Relaxed structures: Fm-3m Mg2Ge(110) on I-42d CuGaS2(110)

4 cells of Mg2Ge(110) on 3 of CuGaS2(110), with [001] along [1-11]; the film is strained by +2.5% and +1.0% in the plane and −0.7% along its normal. The learned potential PET-MAD placed the film on the substrate, for up to three pairs of terminations. DFT then relaxed up to 6 Å on each side of the interface, with the rest of the substrate held and the rest of the film rigid, and the same atoms of each slab alone.

The interface (36 Cu, 36 Ga, 40 Ge, 80 Mg and 72 S atoms), relaxed in r2SCAN+rVV10:
264
Lattice="6.4373 0 0 0.2435 18.2918 0 0 0 56" pbc="T T F"
S 3.248 2.337 6.506
S 1.183 8.434 6.506
S 5.556 14.531 6.506
S 5.389 5.406 6.831
S 3.324 11.504 6.831
S 1.26 17.601 6.831
Ga 2.929 0.373 7.351
Cu 5.068 3.237 7.36
Ga 0.864 6.47 7.351
Cu 3.003 9.334 7.36
Ga 5.237 12.568 7.351
Cu 0.939 15.431 7.36
Cu 2.353 2.87 8.528
Cu 0.289 8.968 8.528
Cu 4.661 15.065 8.528
S 0.088 2.283 8.739
S 2.195 5.25 8.706
Ga 4.312 6.092 8.703
S 4.461 8.38 8.739
S 6.568 11.347 8.706
Ga 2.247 12.189 8.703
S 2.397 14.477 8.739
S 4.503 17.445 8.706
Ga 6.62 18.287 8.703
S 3.263 2.287 10.572
Ga 5.424 3.061 10.582
S 5.42 5.346 10.59
Cu 1.143 6.093 10.568
S 1.199 8.384 10.572
Ga 3.359 9.158 10.582
S 3.355 11.443 10.59
Cu 5.516 12.19 10.568
S 5.572 14.482 10.572
Ga 1.295 15.255 10.582
S 1.29 17.541 10.59
Cu 3.451 18.287 10.568
Cu 0 0 12.458
S 6.467 2.285 12.46
Ga 2.186 3.049 12.458
S 2.218 5.337 12.457
Cu 4.373 6.097 12.458
S 4.402 8.382 12.46
Ga 0.122 9.146 12.458
S 0.153 11.434 12.457
Cu 2.308 12.194 12.458
S 2.337 14.48 12.46
Ga 4.495 15.243 12.458
S 4.526 17.531 12.457
Ga 3.219 0 14.334
S 3.25 2.288 14.336
Cu 5.405 3.049 14.334
S 5.434 5.334 14.332
Ga 1.154 6.097 14.334
S 1.185 8.385 14.336
Cu 3.34 9.146 14.334
S 3.37 11.431 14.332
Ga 5.527 12.194 14.334
S 5.558 14.482 14.336
Cu 1.276 15.243 14.334
S 1.305 17.528 14.332
Ga 0 0 16.21
S 0.031 2.288 16.208
Cu 2.186 3.049 16.21
S 2.216 5.334 16.212
Ga 4.373 6.097 16.21
S 4.404 8.385 16.208
Cu 0.122 9.146 16.21
S 6.588 11.431 16.212
Ga 2.308 12.194 16.21
S 2.34 14.482 16.208
Cu 4.495 15.243 16.21
S 4.524 17.528 16.212
Cu 3.219 0 18.086
S 3.248 2.285 18.084
Ga 5.405 3.049 18.086
S 5.436 5.337 18.087
Cu 1.154 6.097 18.086
S 1.183 8.382 18.084
Ga 3.34 9.146 18.086
S 3.372 11.434 18.087
Cu 5.527 12.194 18.086
S 5.556 14.48 18.084
Ga 1.276 15.243 18.086
S 1.307 17.531 18.087
Cu 0 0 19.962
S 6.467 2.285 19.963
Ga 2.186 3.049 19.962
S 2.218 5.337 19.96
Cu 4.373 6.097 19.962
S 4.402 8.382 19.963
Ga 0.122 9.146 19.962
S 0.153 11.434 19.96
Cu 2.308 12.194 19.962
S 2.337 14.48 19.963
Ga 4.495 15.243 19.962
S 4.526 17.531 19.96
Ga 3.219 0 21.837
S 3.25 2.288 21.839
Cu 5.405 3.049 21.837
S 5.434 5.334 21.836
Ga 1.154 6.097 21.837
S 1.185 8.385 21.839
Cu 3.34 9.146 21.837
S 3.37 11.431 21.836
Ga 5.527 12.194 21.837
S 5.558 14.482 21.839
Cu 1.276 15.243 21.837
S 1.305 17.528 21.836
Ga 6.435 0.08 23.658
S 0.043 2.336 23.725
S 2.18 5.305 23.712
Ga 4.333 6.068 23.712
S 4.388 8.365 23.726
Cu 6.528 9.137 23.697
S 0.186 11.409 23.703
Ga 2.339 12.17 23.716
S 2.29 14.461 23.695
Cu 4.427 15.268 23.658
S 4.539 17.546 23.741
Cu 2.246 3.015 23.794
Ga 1.067 15.299 25.43
Cu 1.061 6.146 25.495
S 5.419 14.351 25.508
S 1.408 17.537 25.459
Ga 5.305 2.977 25.6
S 5.349 5.296 25.607
S 1.136 8.415 25.565
Ga 3.273 9.069 25.603
S 3.49 11.4 25.576
Cu 3.367 0.056 25.724
S 3.175 2.335 25.746
Cu 5.748 12.068 25.72
Cu 1.934 12.421 26.79
Cu 6.326 18.225 26.877
S 1.969 14.602 27.385
S 6.272 2.042 27.503
Cu 4.143 5.864 27.461
S 4.416 8.261 27.46
Ga 4.328 14.726 27.483
S 1.748 5.58 27.586
S 0.303 11.178 27.613
S 4.568 17.155 27.559
Ga 0.501 8.754 27.861
Ga 2.767 3.542 28.099
Mg 1.647 1.499 29.146
Mg 6.362 6.333 29.147
Mg 2.271 11.491 29.326
Mg 4.946 2.272 29.535
Ge 3.827 9.355 29.505
Mg 2.753 6.895 29.564
Ge 4.368 4.81 29.674
Mg 5.513 11.385 29.664
Ge 4.17 13.644 29.694
Mg 2.403 15.789 29.655
Ge 3.909 18.096 29.662
Mg 5.5 15.93 29.879
Mg 5.647 8.828 31.501
Mg 2.521 4.419 31.569
Ge 0.734 2.11 31.658
Ge 0.917 6.707 31.724
Ge 0.908 11.29 31.716
Mg 5.798 4.478 31.789
Mg 2.355 8.978 31.786
Mg 2.479 13.554 31.809
Mg 5.809 13.559 31.847
Ge 0.869 15.864 31.808
Mg 5.744 18.241 31.758
Mg 2.384 18.116 31.91
Mg 2.366 2.188 33.919
Ge 4.034 4.407 33.944
Mg 2.487 6.683 33.929
Mg 5.693 6.729 33.923
Ge 4.101 8.994 33.908
Mg 5.723 11.207 33.925
Mg 5.587 2.149 33.951
Mg 2.512 11.259 33.96
Ge 4.122 13.553 33.974
Mg 2.567 15.838 33.999
Mg 5.706 15.864 33.996
Ge 4.164 18.148 33.959
Ge 0.765 2.13 36.179
Mg 2.398 4.415 36.178
Mg 5.625 4.418 36.179
Ge 0.825 6.703 36.179
Mg 2.459 8.988 36.178
Mg 5.686 8.991 36.179
Ge 0.886 11.276 36.179
Mg 2.52 13.561 36.178
Mg 5.747 13.564 36.179
Ge 0.947 15.849 36.179
Mg 2.581 18.134 36.178
Mg 5.808 18.137 36.179
Mg 2.376 2.132 38.406
Mg 5.586 2.128 38.405
Ge 4.014 4.416 38.405
Mg 2.437 6.705 38.406
Mg 5.647 6.701 38.405
Ge 4.075 8.989 38.405
Mg 2.498 11.278 38.406
Mg 5.708 11.274 38.405
Ge 4.136 13.562 38.405
Mg 5.769 15.847 38.405
Mg 2.559 15.851 38.406
Ge 4.196 18.135 38.405
Ge 0.765 2.13 40.631
Mg 2.398 4.415 40.631
Mg 5.625 4.418 40.632
Ge 0.825 6.703 40.631
Mg 2.459 8.988 40.631
Mg 5.686 8.991 40.632
Ge 0.886 11.276 40.631
Mg 2.52 13.561 40.631
Mg 5.747 13.564 40.632
Ge 0.947 15.849 40.631
Mg 2.581 18.134 40.631
Mg 5.808 18.137 40.632
Mg 2.376 2.132 42.858
Mg 5.586 2.128 42.857
Ge 4.014 4.416 42.858
Mg 2.437 6.705 42.858
Mg 5.647 6.701 42.857
Ge 4.075 8.989 42.858
Mg 2.498 11.278 42.858
Mg 5.708 11.274 42.857
Ge 4.136 13.562 42.858
Mg 5.769 15.847 42.857
Mg 2.559 15.851 42.858
Ge 4.196 18.135 42.858
Ge 0.765 2.13 45.084
Mg 2.398 4.415 45.083
Mg 5.625 4.418 45.084
Ge 0.825 6.703 45.084
Mg 2.459 8.988 45.083
Mg 5.686 8.991 45.084
Ge 0.886 11.276 45.084
Mg 2.52 13.561 45.083
Mg 5.747 13.564 45.084
Ge 0.947 15.849 45.084
Mg 2.581 18.134 45.083
Mg 5.808 18.137 45.084
Mg 2.352 2.129 47.331
Mg 5.607 2.129 47.33
Mg 2.412 6.702 47.331
Mg 5.668 6.702 47.33
Mg 2.473 11.275 47.331
Mg 5.729 11.275 47.33
Mg 2.534 15.848 47.331
Mg 5.79 15.848 47.33
Ge 4.011 4.416 47.367
Ge 4.072 8.989 47.367
Ge 4.133 13.562 47.367
Ge 4.194 18.135 47.367
Ge 0.762 2.124 49.548
Mg 2.249 4.404 49.452
Mg 5.77 4.422 49.451
Ge 0.823 6.697 49.548
Mg 2.31 8.977 49.452
Mg 5.831 8.995 49.451
Ge 0.884 11.27 49.548
Mg 2.37 13.55 49.452
Mg 5.892 13.568 49.451
Ge 0.945 15.843 49.548
Mg 2.431 18.123 49.452
Mg 5.952 18.141 49.451

The strained slab of Fm-3m Mg2Ge(110) alone (40 Ge and 80 Mg atoms), relaxed in r2SCAN+rVV10:
120
Lattice="6.4373 0 0 0.2435 18.2918 0 0 0 33.6" pbc="T T F"
Ge 3.961 4.371 6.739
Ge 4.022 8.944 6.739
Ge 4.083 13.517 6.739
Ge 4.143 18.09 6.739
Mg 2.469 2.094 6.865
Mg 5.391 2.075 6.865
Mg 5.452 6.648 6.865
Mg 2.53 6.667 6.865
Mg 2.591 11.239 6.865
Mg 5.513 11.221 6.865
Mg 2.652 15.812 6.865
Mg 5.574 15.794 6.865
Ge 0.712 2.085 8.947
Ge 0.773 6.658 8.947
Ge 0.834 11.231 8.947
Ge 0.895 15.804 8.947
Mg 2.374 4.373 8.987
Mg 5.548 4.371 8.986
Mg 2.435 8.945 8.987
Mg 5.609 8.944 8.986
Mg 2.496 13.518 8.987
Mg 5.67 13.517 8.986
Mg 2.557 18.091 8.987
Mg 5.731 18.09 8.986
Mg 2.34 2.09 11.219
Mg 5.524 2.084 11.22
Mg 2.401 6.663 11.219
Mg 5.585 6.657 11.22
Mg 2.462 11.236 11.219
Mg 5.646 11.23 11.22
Mg 2.522 15.808 11.219
Mg 5.707 15.803 11.22
Ge 3.962 4.374 11.252
Ge 4.023 8.947 11.252
Ge 4.084 13.52 11.252
Ge 4.145 18.092 11.252
Mg 2.348 4.374 13.45
Mg 2.409 8.947 13.45
Mg 2.47 13.52 13.45
Mg 2.53 18.092 13.45
Ge 0.714 2.089 13.45
Mg 5.575 4.377 13.451
Ge 0.775 6.662 13.45
Mg 5.636 8.95 13.451
Ge 0.836 11.235 13.45
Mg 5.697 13.523 13.451
Ge 0.897 15.807 13.45
Mg 5.758 18.096 13.451
Mg 2.326 2.091 15.677
Mg 5.536 2.087 15.676
Ge 3.963 4.375 15.677
Mg 2.387 6.664 15.677
Mg 5.597 6.66 15.676
Ge 4.024 8.948 15.677
Mg 2.448 11.237 15.677
Mg 5.658 11.233 15.676
Ge 4.085 13.521 15.677
Mg 2.509 15.81 15.677
Mg 5.719 15.806 15.676
Ge 4.146 18.094 15.677
Ge 0.714 2.089 17.903
Mg 2.348 4.374 17.902
Mg 5.575 4.377 17.903
Ge 0.775 6.662 17.903
Mg 2.409 8.947 17.902
Mg 5.636 8.95 17.903
Ge 0.836 11.235 17.903
Mg 2.47 13.52 17.902
Mg 5.697 13.523 17.903
Ge 0.897 15.807 17.903
Mg 2.53 18.092 17.902
Mg 5.758 18.096 17.903
Mg 2.326 2.091 20.129
Mg 5.536 2.087 20.128
Ge 3.963 4.375 20.129
Mg 2.387 6.664 20.129
Mg 5.597 6.66 20.128
Ge 4.024 8.948 20.129
Mg 2.448 11.237 20.129
Mg 5.658 11.233 20.128
Ge 4.085 13.521 20.129
Mg 2.509 15.81 20.129
Mg 5.719 15.806 20.128
Ge 4.146 18.094 20.129
Ge 0.714 2.089 22.355
Mg 2.348 4.374 22.355
Mg 5.575 4.377 22.355
Ge 0.775 6.662 22.355
Mg 2.409 8.947 22.355
Mg 5.636 8.95 22.355
Ge 0.836 11.235 22.355
Mg 2.47 13.52 22.355
Mg 5.697 13.523 22.355
Ge 0.897 15.807 22.355
Mg 2.53 18.092 22.355
Mg 5.758 18.096 22.355
Mg 2.301 2.088 24.602
Mg 5.557 2.088 24.601
Ge 3.961 4.375 24.639
Mg 2.362 6.661 24.602
Mg 5.618 6.661 24.601
Ge 4.022 8.948 24.639
Mg 2.423 11.234 24.602
Mg 5.679 11.234 24.601
Ge 4.083 13.521 24.639
Mg 2.484 15.807 24.602
Mg 5.74 15.807 24.601
Ge 4.144 18.094 24.639
Mg 2.198 4.363 26.723
Mg 5.72 4.381 26.723
Mg 2.259 8.936 26.723
Mg 5.78 8.954 26.723
Mg 2.32 13.509 26.723
Mg 5.841 13.527 26.723
Mg 2.381 18.082 26.723
Mg 5.902 18.1 26.723
Ge 0.712 2.083 26.82
Ge 0.773 6.656 26.82
Ge 0.834 11.229 26.82
Ge 0.894 15.802 26.82
